Relaxed structures from a DFT study of one Co atom on free-standing graphene with a six-atom hole (one ring) whose 6 rim atoms are replaced by O

They can include metastable forms and reference structures, such as a clean host or a free molecule. Learned potentials proposed many of the starting structures, and made any amorphous part.

A slab (C60CoO6, net moment 1 μB), relaxed in r2SCAN+rVV10:
67
Lattice="14.7285 0 0 -7.3642 12.7552 0 0 0 14" pbc="T T F"
O 5.111 10.847 6.057
C 5.001 9.777 6.832
C 6.177 9.124 7.244
C 3.719 9.2 7.245
O 7.368 9.862 7.224
C 3.688 7.797 7.45
C 8.59 9.228 7.438
C 2.511 9.961 7.444
C 4.906 7.071 7.532
C 1.241 7.813 7.534
C 6.146 7.761 7.527
C 1.267 9.247 7.516
C -4.932 9.949 7.503
O -4.926 11.34 7.487
C 3.623 0.705 7.634
C 3.656 4.944 7.646
C 2.438 5.66 7.626
C 4.895 5.656 7.634
C -2.449 7.107 7.642
C 0.005 7.093 7.596
C 2.45 7.091 7.552
C 7.373 7.074 7.62
C 9.816 7.105 7.64
C -3.688 7.816 7.618
C -1.228 7.81 7.603
C 8.597 7.81 7.567
C -3.701 9.232 7.575
C -1.228 9.236 7.589
C -2.461 9.937 7.582
C 0.018 9.946 7.583
C -2.481 11.362 7.589
C 0.005 11.354 7.627
Co 5.528 11.713 7.631
C -3.73 12.055 7.572
C -1.245 12.058 7.636
C 6.104 0.715 7.687
O 2.423 1.411 7.655
C 4.866 1.405 7.68
C 7.339 1.432 7.744
C 2.408 2.803 7.675
C 4.876 2.828 7.698
C 1.193 3.515 7.699
C 3.635 3.529 7.673
C 6.103 3.538 7.726
C 1.217 4.942 7.663
C -1.236 4.959 7.707
C 6.117 4.959 7.696
C 8.586 4.978 7.738
C 11.046 4.979 7.746
C -2.455 5.681 7.699
C -0.005 5.676 7.653
C 7.356 5.674 7.696
C 9.808 5.683 7.716
C 2.509 11.394 7.674
C 1.246 12.066 7.695
C 8.578 0.731 7.77
C 9.783 1.473 7.829
O -0.024 2.839 7.754
C 7.342 2.84 7.759
C 12.274 2.848 7.84
C 9.797 2.88 7.816
C -1.23 3.536 7.769
C 8.575 3.564 7.779
C 11.048 3.569 7.81
C 10.991 0.778 7.904
O 12.226 1.47 7.943
C 3.699 12.168 7.904

A slab (C60CoO6, net moment 1 μB), relaxed in r2SCAN+rVV10:
67
Lattice="14.7285 0 0 -7.3642 12.7552 0 0 0 14" pbc="T T F"
C 3.649 0.718 6.435
C 6.13 0.72 6.443
C 8.611 0.721 6.446
C 11.09 0.721 6.442
O 2.452 1.423 6.426
C 4.893 1.415 6.439
C 7.37 1.433 6.444
C 9.846 1.419 6.443
O 12.287 1.427 6.426
O 0.004 2.837 6.426
C 2.436 2.814 6.432
C 4.903 2.84 6.438
C 7.37 2.841 6.443
C 9.836 2.843 6.442
C 12.303 2.821 6.436
C -1.206 3.521 6.435
C 1.217 3.518 6.432
C 3.663 3.542 6.435
C 6.131 3.549 6.44
C 11.077 3.546 6.441
C 8.609 3.55 6.444
C -1.223 4.947 6.439
C 1.234 4.944 6.435
C 3.678 4.96 6.435
C 6.137 4.976 6.439
C 8.603 4.977 6.445
C 11.06 4.965 6.444
C -2.444 5.67 6.444
C 0.006 5.668 6.438
C 2.454 5.667 6.435
C 4.916 5.678 6.436
C 7.371 5.695 6.443
C 9.823 5.682 6.446
C -2.447 7.101 6.445
C 0.005 7.085 6.44
C 2.457 7.097 6.436
C 4.918 7.107 6.434
C 7.371 7.111 6.444
C 9.82 7.113 6.447
C -3.684 7.819 6.447
C -1.227 7.805 6.443
C 1.238 7.804 6.439
C 3.694 7.814 6.434
C 6.141 7.827 6.436
C 8.599 7.836 6.448
C -3.697 9.238 6.444
C -1.232 9.232 6.444
C 1.244 9.232 6.442
C 3.706 9.233 6.436
C 6.145 9.25 6.438
C 8.594 9.261 6.448
C -2.459 9.941 6.443
C 0.006 9.94 6.444
C 2.471 9.94 6.442
C 4.936 9.948 6.439
C -4.923 9.967 6.443
C 0.007 11.349 6.445
O -4.911 11.356 6.427
C -2.47 11.367 6.442
C 2.485 11.366 6.447
C -3.711 12.066 6.436
C -1.233 12.062 6.444
C 1.248 12.062 6.446
C 3.721 12.074 6.447
O 7.363 9.952 6.454
O 4.935 11.355 6.457
Co 6.897 11.938 7.574

A slab (C60CoO6), relaxed in r2SCAN+rVV10:
67
Lattice="14.7285 0 0 -7.3642 12.7552 0 0 0 14" pbc="T T F"
C 3.674 0.694 0.002
C 6.144 0.71 0.001
C 8.622 0.71 0.001
C 11.098 0.701 0.001
Co 0.378 0.778 0.006
O 2.449 1.419 0.003
C 4.906 1.408 0.001
C 7.384 1.421 0.001
C 9.862 1.405 0.001
O 12.31 1.412 0.002
O 0.03 2.809 0.002
C 2.46 2.831 0.002
C 4.922 2.833 0.001
C 7.385 2.833 0.001
C 9.849 2.83 0.001
C 12.311 2.806 0.001
C -1.215 3.513 0.001
C 1.258 3.528 0.001
C 3.693 3.54 0.002
C 6.15 3.541 0.001
C 8.622 3.54 0.001
C 11.083 3.532 0.001
C -1.207 4.937 0.001
C 1.248 4.95 0.001
C 3.699 4.96 0.002
C 6.154 4.968 0.002
C 8.617 4.967 0.002
C 11.074 4.954 0.001
C -2.43 5.66 0.001
C 0.02 5.661 0.001
C 2.473 5.666 0.002
C 4.935 5.677 0.002
C 7.386 5.686 0.002
C 9.838 5.672 0.001
C -2.434 7.09 0.001
C 0.019 7.08 0.001
C 2.476 7.096 0.001
C 4.937 7.106 0.002
C 7.385 7.105 0.002
C 9.834 7.102 0.002
C -3.67 7.807 0.001
C -1.212 7.796 0.001
C 1.252 7.797 0.001
C 3.712 7.812 0.002
C 6.158 7.828 0.002
C 8.612 7.825 0.002
C -3.687 9.228 0.001
C -1.218 9.222 0.001
C 1.257 9.223 0.001
C 3.726 9.231 0.002
C 6.171 9.254 0.002
C 8.596 9.25 0.002
C -4.915 9.949 0.002
C -2.447 9.929 0.001
C 0.019 9.93 0.001
C 2.487 9.931 0.001
O 7.385 9.94 0.002
C 4.954 9.956 0.002
C 0.019 11.34 0.001
O 4.941 11.35 0.002
O -4.906 11.351 0.002
C -2.457 11.351 0.001
C 2.496 11.355 0.001
C -3.699 12.052 0.001
C -1.22 12.051 0.001
C 1.259 12.051 0.001
C 3.738 12.053 0.001
